Relaxed structures: P6/mmm SrPd5(0001) on F-43m SiGe(110)

4 cells of SrPd5(0001) on 5 of SiGe(110), with [11-20] along [001]; the film is strained by +4.8% and +2.7% in the plane and −2.9% along its normal. The learned potential PET-MAD placed the film on the substrate, for up to three pairs of terminations. DFT then relaxed up to 6 Å on each side of the interface, with the rest of the substrate held and the rest of the film rigid, and the same atoms of each slab alone.

The interface (60 Ge, 10 H, 60 Pd, 60 Si and 12 Sr atoms), relaxed in r2SCAN+rVV10:
202
Lattice="0 5.5305 0 -19.5533 0 0 0 0 48" pbc="T T F"
H -17.591 3.64 6.521
H -13.681 3.64 6.521
H -9.77 3.64 6.521
H -5.86 3.64 6.521
H -1.949 3.64 6.521
H -19.54 0.519 6.551
H -15.629 0.519 6.551
H -11.718 0.519 6.551
H -7.808 0.519 6.551
H -3.897 0.519 6.551
Si -19.546 1.399 7.758
Si -15.635 1.399 7.758
Si -11.725 1.399 7.758
Si -7.814 1.399 7.758
Si -3.903 1.399 7.758
Ge -17.59 2.748 7.774
Ge -13.68 2.748 7.774
Ge -9.769 2.748 7.774
Ge -5.858 2.748 7.774
Ge -1.948 2.748 7.774
Ge -19.546 0.002 9.694
Ge -15.635 0.002 9.694
Ge -11.725 0.002 9.694
Ge -7.814 0.002 9.694
Ge -3.903 0.002 9.694
Si -17.592 4.153 9.693
Si -13.681 4.153 9.693
Si -9.771 4.153 9.693
Si -5.86 4.153 9.693
Si -1.95 4.153 9.693
Si -19.551 1.384 11.646
Si -15.64 1.384 11.646
Si -11.729 1.384 11.646
Si -7.819 1.384 11.646
Si -3.908 1.384 11.646
Ge -17.594 2.767 11.648
Ge -13.683 2.767 11.648
Ge -9.773 2.767 11.648
Ge -5.862 2.767 11.648
Ge -1.952 2.767 11.648
Ge -15.643 0 13.602
Ge -11.732 0 13.602
Ge -7.821 0 13.602
Ge -3.911 0 13.602
Ge 0 0 13.602
Si -17.598 4.148 13.602
Si -13.687 4.148 13.602
Si -9.777 4.148 13.602
Si -5.866 4.148 13.602
Si -1.955 4.148 13.602
Si -15.643 1.383 15.557
Si -11.732 1.383 15.557
Si -7.821 1.383 15.557
Si -3.911 1.383 15.557
Si 0 1.383 15.557
Ge -17.598 2.765 15.557
Ge -13.687 2.765 15.557
Ge -9.777 2.765 15.557
Ge -5.866 2.765 15.557
Ge -1.955 2.765 15.557
Ge -15.643 0 17.512
Ge -11.732 0 17.512
Ge -7.821 0 17.512
Ge -3.911 0 17.512
Ge 0 0 17.512
Si -17.598 4.148 17.512
Si -13.687 4.148 17.512
Si -9.777 4.148 17.512
Si -5.866 4.148 17.512
Si -1.955 4.148 17.512
Si -15.643 1.383 19.468
Si -11.732 1.383 19.468
Si -7.821 1.383 19.468
Si -3.911 1.383 19.468
Si 0 1.383 19.468
Ge -17.598 2.765 19.468
Ge -13.687 2.765 19.468
Ge -9.777 2.765 19.468
Ge -5.866 2.765 19.468
Ge -1.955 2.765 19.468
Ge -15.643 0 21.423
Ge -11.732 0 21.423
Ge -7.821 0 21.423
Ge -3.911 0 21.423
Ge 0 0 21.423
Si -17.598 4.148 21.423
Si -13.687 4.148 21.423
Si -9.777 4.148 21.423
Si -5.866 4.148 21.423
Si -1.955 4.148 21.423
Si -15.643 1.383 23.378
Si -11.732 1.383 23.378
Si -7.821 1.383 23.378
Si -3.911 1.383 23.378
Si 0 1.383 23.378
Ge -17.598 2.765 23.378
Ge -13.687 2.765 23.378
Ge -9.777 2.765 23.378
Ge -5.866 2.765 23.378
Ge -1.955 2.765 23.378
Ge -15.647 0.004 25.325
Ge -11.728 0.003 25.325
Si -5.865 4.132 25.339
Si -1.956 4.132 25.339
Si -13.688 4.184 25.293
Ge -7.813 5.507 25.331
Ge -3.911 5.483 25.273
Ge -0.009 5.507 25.331
Si -17.593 4.156 25.354
Si -9.782 4.155 25.355
Si -3.911 1.378 27.145
Si -7.812 1.4 27.242
Si -0.01 1.401 27.241
Ge -13.688 2.795 27.199
Si -15.621 1.384 27.263
Si -11.755 1.383 27.263
Ge -17.594 2.771 27.312
Ge -9.781 2.77 27.312
Ge -5.84 2.787 27.311
Ge -1.982 2.787 27.311
Ge -3.91 0.282 29.257
Ge -15.037 0.359 29.376
Ge -12.339 0.359 29.375
Si -13.688 3.745 29.404
Si -5.209 3.693 29.484
Si -2.612 3.693 29.486
Ge -19.309 0.874 29.574
Ge -8.066 0.875 29.577
Si -17.865 3.092 29.712
Si -9.513 3.088 29.713
Pd -5.987 0.11 30.649
Pd -1.834 0.111 30.65
Pd -15.781 3.861 30.622
Pd -11.595 3.86 30.621
Pd -7.001 2.815 30.703
Pd -0.817 2.814 30.702
Pd -16.851 1.242 30.752
Pd -10.526 1.239 30.753
Pd -13.688 1.886 30.84
Pd -3.912 2.204 30.825
Pd -18.558 4.746 31.077
Pd -8.817 4.743 31.076
Pd -5.672 1.891 32.894
Pd -2.15 1.893 32.894
Pd -15.455 2.101 32.898
Pd -11.921 2.103 32.899
Pd -6.972 4.687 32.969
Pd -0.851 4.684 32.969
Pd -16.742 4.863 32.971
Pd -10.631 4.858 32.972
Sr -3.911 4.684 33.149
Sr -13.687 4.841 33.142
Sr -18.585 2.012 33.325
Sr -8.79 2.012 33.325
Pd -13.687 2.037 35.039
Pd -3.911 1.969 35.039
Pd -6.322 0.58 35.129
Pd -1.499 0.58 35.128
Pd -16.121 0.666 35.133
Pd -11.254 0.666 35.132
Pd -6.346 3.34 35.128
Pd -1.476 3.34 35.13
Pd -16.102 3.425 35.127
Pd -11.272 3.424 35.129
Pd -18.575 4.773 35.061
Pd -8.8 4.773 35.062
Sr -18.576 2.002 37.117
Sr -8.8 2.002 37.117
Sr -13.688 4.767 37.117
Sr -3.911 4.767 37.117
Pd -15.308 2.004 37.231
Pd -12.066 2.002 37.231
Pd -5.532 2.004 37.231
Pd -2.289 2.002 37.231
Pd -16.954 4.767 37.231
Pd -10.42 4.769 37.231
Pd -7.178 4.767 37.231
Pd -0.643 4.769 37.231
Pd -16.127 0.619 39.334
Pd -11.241 0.621 39.337
Pd -6.351 0.619 39.334
Pd -1.464 0.621 39.337
Pd -13.687 2.001 39.349
Pd -3.91 2.001 39.349
Pd -16.129 3.386 39.337
Pd -11.239 3.384 39.334
Pd -6.353 3.386 39.337
Pd -1.463 3.384 39.334
Pd -18.575 4.766 39.349
Pd -8.799 4.766 39.349
Sr -18.577 2.003 41.127
Sr -8.8 2.003 41.127
Sr -13.689 4.769 41.127
Sr -3.912 4.769 41.127
Pd -15.345 2.003 41.484
Pd -12.032 2.007 41.485
Pd -5.569 2.003 41.484
Pd -2.255 2.007 41.485
Pd -16.92 4.772 41.485
Pd -10.457 4.768 41.484
Pd -7.144 4.772 41.485
Pd -0.68 4.768 41.484

The strained slab of P6/mmm SrPd5(0001) alone (60 Pd and 12 Sr atoms), relaxed in r2SCAN+rVV10:
72
Lattice="0 5.5305 0 -19.5533 0 0 0 0 24" pbc="T T F"
Pd -16.136 0.63 6.718
Pd -11.243 0.63 6.719
Pd -6.36 0.63 6.718
Pd -1.466 0.63 6.719
Pd -13.689 2.009 6.737
Pd -3.913 2.009 6.737
Pd -16.131 3.395 6.719
Pd -11.248 3.395 6.718
Pd -6.354 3.395 6.719
Pd -1.471 3.395 6.718
Pd -18.578 4.774 6.737
Pd -8.801 4.774 6.737
Sr -18.578 2.011 8.619
Sr -8.802 2.011 8.619
Sr -13.69 4.776 8.619
Sr -3.913 4.776 8.619
Pd -15.327 2.01 8.838
Pd -12.052 2.011 8.837
Pd -5.55 2.01 8.838
Pd -2.276 2.011 8.837
Pd -16.941 4.776 8.837
Pd -10.438 4.775 8.838
Pd -7.164 4.776 8.837
Pd -0.662 4.775 8.838
Pd -16.133 0.627 10.931
Pd -11.246 0.627 10.93
Pd -6.357 0.627 10.931
Pd -1.47 0.627 10.93
Pd -13.69 2.01 10.921
Pd -3.913 2.01 10.921
Pd -16.135 3.392 10.93
Pd -11.245 3.392 10.931
Pd -6.358 3.392 10.93
Pd -1.469 3.392 10.931
Pd -18.578 4.775 10.921
Pd -8.801 4.775 10.921
Sr -18.579 2.009 12.931
Sr -8.802 2.009 12.931
Sr -13.69 4.774 12.931
Sr -3.914 4.774 12.931
Pd -15.311 2.011 13.045
Pd -12.069 2.009 13.045
Pd -5.534 2.011 13.045
Pd -2.292 2.009 13.045
Pd -16.957 4.774 13.045
Pd -10.423 4.776 13.045
Pd -7.18 4.774 13.045
Pd -0.646 4.776 13.045
Pd -16.13 0.625 15.148
Pd -6.353 0.625 15.148
Pd -11.242 3.391 15.148
Pd -1.465 3.391 15.148
Pd -11.243 0.627 15.151
Pd -1.467 0.627 15.151
Pd -13.689 2.007 15.163
Pd -3.913 2.007 15.163
Pd -16.132 3.393 15.151
Pd -6.355 3.393 15.151
Pd -18.578 4.772 15.163
Pd -8.801 4.772 15.163
Sr -18.579 2.01 16.941
Sr -8.803 2.01 16.941
Sr -13.691 4.775 16.941
Sr -3.914 4.775 16.941
Pd -15.348 2.01 17.298
Pd -12.034 2.014 17.299
Pd -5.571 2.01 17.298
Pd -2.258 2.014 17.299
Pd -16.923 4.779 17.299
Pd -10.459 4.775 17.298
Pd -7.146 4.779 17.299
Pd -0.683 4.775 17.298

The interface (60 Ge, 10 H, 60 Pd, 60 Si and 12 Sr atoms), relaxed in r2SCAN+rVV10:
202
Lattice="0 5.5305 0 -19.5533 0 0 0 0 50.4" pbc="T T F"
H -17.591 3.64 7.623
H -13.681 3.64 7.623
H -9.77 3.64 7.623
H -5.86 3.64 7.623
H -1.949 3.64 7.623
H -19.54 0.519 7.653
H -15.629 0.519 7.653
H -11.718 0.519 7.653
H -7.808 0.519 7.653
H -3.897 0.519 7.653
Si -19.546 1.399 8.86
Si -15.635 1.399 8.86
Si -11.725 1.399 8.86
Si -7.814 1.399 8.86
Si -3.903 1.399 8.86
Ge -17.59 2.748 8.875
Ge -13.68 2.748 8.875
Ge -9.769 2.748 8.875
Ge -5.858 2.748 8.875
Ge -1.948 2.748 8.875
Ge -19.546 0.002 10.795
Ge -15.635 0.002 10.795
Ge -11.725 0.002 10.795
Ge -7.814 0.002 10.795
Ge -3.903 0.002 10.795
Si -17.592 4.153 10.795
Si -13.681 4.153 10.795
Si -9.771 4.153 10.795
Si -5.86 4.153 10.795
Si -1.95 4.153 10.795
Si -19.551 1.384 12.748
Si -15.64 1.384 12.748
Si -11.729 1.384 12.748
Si -7.819 1.384 12.748
Si -3.908 1.384 12.748
Ge -17.594 2.767 12.75
Ge -13.683 2.767 12.75
Ge -9.773 2.767 12.75
Ge -5.862 2.767 12.75
Ge -1.952 2.767 12.75
Ge -15.643 0 14.704
Ge -11.732 0 14.704
Ge -7.821 0 14.704
Ge -3.911 0 14.704
Ge 0 0 14.704
Si -17.598 4.148 14.704
Si -13.687 4.148 14.704
Si -9.777 4.148 14.704
Si -5.866 4.148 14.704
Si -1.955 4.148 14.704
Si -15.643 1.383 16.659
Si -11.732 1.383 16.659
Si -7.821 1.383 16.659
Si -3.911 1.383 16.659
Si 0 1.383 16.659
Ge -17.598 2.765 16.659
Ge -13.687 2.765 16.659
Ge -9.777 2.765 16.659
Ge -5.866 2.765 16.659
Ge -1.955 2.765 16.659
Ge -15.643 0 18.614
Ge -11.732 0 18.614
Ge -7.821 0 18.614
Ge -3.911 0 18.614
Ge 0 0 18.614
Si -17.598 4.148 18.614
Si -13.687 4.148 18.614
Si -9.777 4.148 18.614
Si -5.866 4.148 18.614
Si -1.955 4.148 18.614
Si -15.643 1.383 20.57
Si -11.732 1.383 20.57
Si -7.821 1.383 20.57
Si -3.911 1.383 20.57
Si 0 1.383 20.57
Ge -17.598 2.765 20.57
Ge -13.687 2.765 20.57
Ge -9.777 2.765 20.57
Ge -5.866 2.765 20.57
Ge -1.955 2.765 20.57
Ge -15.643 0 22.525
Ge -11.732 0 22.525
Ge -7.821 0 22.525
Ge -3.911 0 22.525
Ge 0 0 22.525
Si -17.598 4.148 22.525
Si -13.687 4.148 22.525
Si -9.777 4.148 22.525
Si -5.866 4.148 22.525
Si -1.955 4.148 22.525
Si -15.643 1.383 24.48
Si -11.732 1.383 24.48
Si -7.821 1.383 24.48
Si -3.911 1.383 24.48
Si 0 1.383 24.48
Ge -17.598 2.765 24.48
Ge -13.687 2.765 24.48
Ge -9.777 2.765 24.48
Ge -5.866 2.765 24.48
Ge -1.955 2.765 24.48
Ge -3.888 0.021 26.44
Ge -0.025 0.022 26.441
Si -17.61 4.186 26.397
Si -5.857 4.186 26.397
Ge -15.632 5.485 26.389
Ge -7.835 5.485 26.389
Si -13.671 4.104 26.467
Si -9.796 4.104 26.468
Si -1.956 4.15 26.452
Ge -11.733 5.515 26.457
Si -15.682 1.323 28.314
Si -7.787 1.323 28.314
Ge -17.587 2.81 28.319
Ge -5.882 2.811 28.319
Si -3.891 1.469 28.351
Si -0.025 1.469 28.353
Ge -13.689 2.668 28.415
Ge -9.779 2.668 28.416
Si -11.734 1.211 28.534
Ge -1.958 2.934 28.534
Ge -11.739 4.97 30.278
Ge -15.684 0.161 30.411
Ge -7.784 0.161 30.411
Ge -18.957 0.523 30.446
Ge -4.516 0.523 30.442
Si -1.963 4.586 30.394
Si -14.346 3.569 30.545
Si -9.129 3.571 30.548
Si -17.739 3.866 30.474
Si -5.731 3.864 30.475
Pd -3.656 4.423 32.009
Pd -0.274 4.426 32.011
Pd -13.458 5.094 32.038
Pd -10.024 5.092 32.04
Pd -15.09 1.987 32.073
Pd -8.393 1.982 32.073
Pd -18.117 2.136 32.08
Pd -5.367 2.129 32.079
Sr -1.964 1.758 32.506
Sr -11.742 2.257 32.467
Sr -16.611 4.799 33.197
Sr -6.874 4.79 33.197
Pd -19.115 0.607 34.213
Pd -4.37 0.602 34.215
Pd -14.13 3.432 34.233
Pd -9.356 3.429 34.233
Pd -1.966 4.665 34.213
Pd -11.742 4.89 34.214
Pd -14.12 0.723 34.363
Pd -9.362 0.72 34.364
Pd -16.622 2.033 34.403
Pd -6.861 2.026 34.403
Pd -19.129 3.323 34.364
Pd -4.353 3.318 34.361
Pd -13.346 4.747 36.434
Pd -10.139 4.746 36.434
Pd -3.569 4.822 36.43
Pd -0.363 4.826 36.43
Pd -18.298 1.935 36.46
Pd -5.187 1.938 36.461
Pd -14.961 2.092 36.466
Pd -8.524 2.092 36.466
Sr -11.742 1.998 36.576
Sr -1.966 2.041 36.582
Sr -16.633 4.777 36.813
Sr -6.852 4.779 36.813
Pd -19.07 0.632 38.59
Pd -14.189 0.634 38.588
Pd -9.293 0.632 38.59
Pd -4.412 0.634 38.588
Pd -16.631 2.017 38.592
Pd -6.855 2.017 38.592
Pd -19.077 3.4 38.588
Pd -14.182 3.397 38.59
Pd -9.301 3.4 38.588
Pd -4.405 3.397 38.59
Pd -11.743 4.782 38.592
Pd -1.966 4.782 38.592
Pd -18.262 2.021 40.685
Pd -14.998 2.021 40.685
Pd -8.485 2.021 40.685
Pd -5.221 2.021 40.685
Pd -13.374 4.786 40.685
Pd -10.11 4.786 40.685
Pd -3.597 4.786 40.685
Pd -0.333 4.786 40.685
Sr -11.742 2.021 40.827
Sr -1.965 2.021 40.827
Sr -16.63 4.786 40.827
Sr -6.853 4.786 40.827
Pd -19.072 0.637 42.812
Pd -14.194 0.637 42.812
Pd -9.295 0.637 42.812
Pd -4.417 0.637 42.812
Pd -16.634 2.026 42.794
Pd -6.858 2.026 42.794
Pd -19.082 3.403 42.812
Pd -14.183 3.403 42.812
Pd -9.306 3.403 42.812
Pd -4.407 3.403 42.812
Pd -11.746 4.791 42.794
Pd -1.97 4.791 42.794

The strained slab of P6/mmm SrPd5(0001) alone (60 Pd and 12 Sr atoms), relaxed in r2SCAN+rVV10:
72
Lattice="0 5.5305 0 -19.5533 0 0 0 0 24" pbc="T T F"
Pd -18.32 2.03 6.69
Pd -14.946 2.031 6.69
Pd -8.557 2.03 6.689
Pd -5.159 2.025 6.689
Pd -13.444 4.766 6.689
Pd -10.046 4.767 6.69
Pd -3.657 4.773 6.69
Pd -0.283 4.768 6.69
Sr -11.747 2.009 7.084
Sr -1.967 2.011 7.084
Sr -16.636 4.788 7.083
Sr -6.855 4.786 7.082
Pd -16.633 2.017 8.828
Pd -6.857 2.016 8.822
Pd -11.745 4.78 8.823
Pd -1.968 4.78 8.828
Pd -19.077 0.633 8.851
Pd -14.19 0.633 8.853
Pd -9.3 0.632 8.854
Pd -4.412 0.633 8.855
Pd -19.077 3.398 8.862
Pd -14.189 3.398 8.864
Pd -9.301 3.398 8.865
Pd -4.412 3.399 8.861
Pd -18.249 2.01 10.957
Pd -15.018 2.011 10.957
Pd -8.469 2.01 10.956
Pd -5.243 2.014 10.956
Pd -13.358 4.784 10.956
Pd -10.132 4.785 10.956
Pd -3.584 4.782 10.957
Pd -0.352 4.785 10.957
Sr -11.744 2.017 11.079
Sr -1.968 2.017 11.08
Sr -16.632 4.777 11.078
Sr -6.856 4.777 11.078
Pd -19.072 0.629 13.074
Pd -14.191 0.631 13.072
Pd -9.295 0.629 13.074
Pd -4.415 0.631 13.072
Pd -16.634 2.014 13.077
Pd -6.857 2.014 13.077
Pd -19.079 3.396 13.072
Pd -14.184 3.394 13.074
Pd -9.303 3.396 13.072
Pd -4.407 3.394 13.074
Pd -11.745 4.779 13.077
Pd -1.969 4.779 13.077
Pd -18.264 2.018 15.169
Pd -15 2.018 15.169
Pd -8.487 2.018 15.169
Pd -5.224 2.018 15.169
Pd -13.376 4.783 15.169
Pd -10.112 4.783 15.169
Pd -3.599 4.783 15.169
Pd -0.335 4.783 15.169
Sr -11.744 2.017 15.311
Sr -1.967 2.017 15.311
Sr -16.632 4.783 15.311
Sr -6.855 4.783 15.311
Pd -19.074 0.634 17.297
Pd -14.196 0.634 17.296
Pd -9.297 0.634 17.297
Pd -4.42 0.634 17.296
Pd -16.637 2.022 17.278
Pd -6.86 2.022 17.278
Pd -19.084 3.399 17.296
Pd -14.186 3.399 17.297
Pd -9.308 3.399 17.296
Pd -4.409 3.399 17.297
Pd -11.748 4.787 17.278
Pd -1.972 4.787 17.278
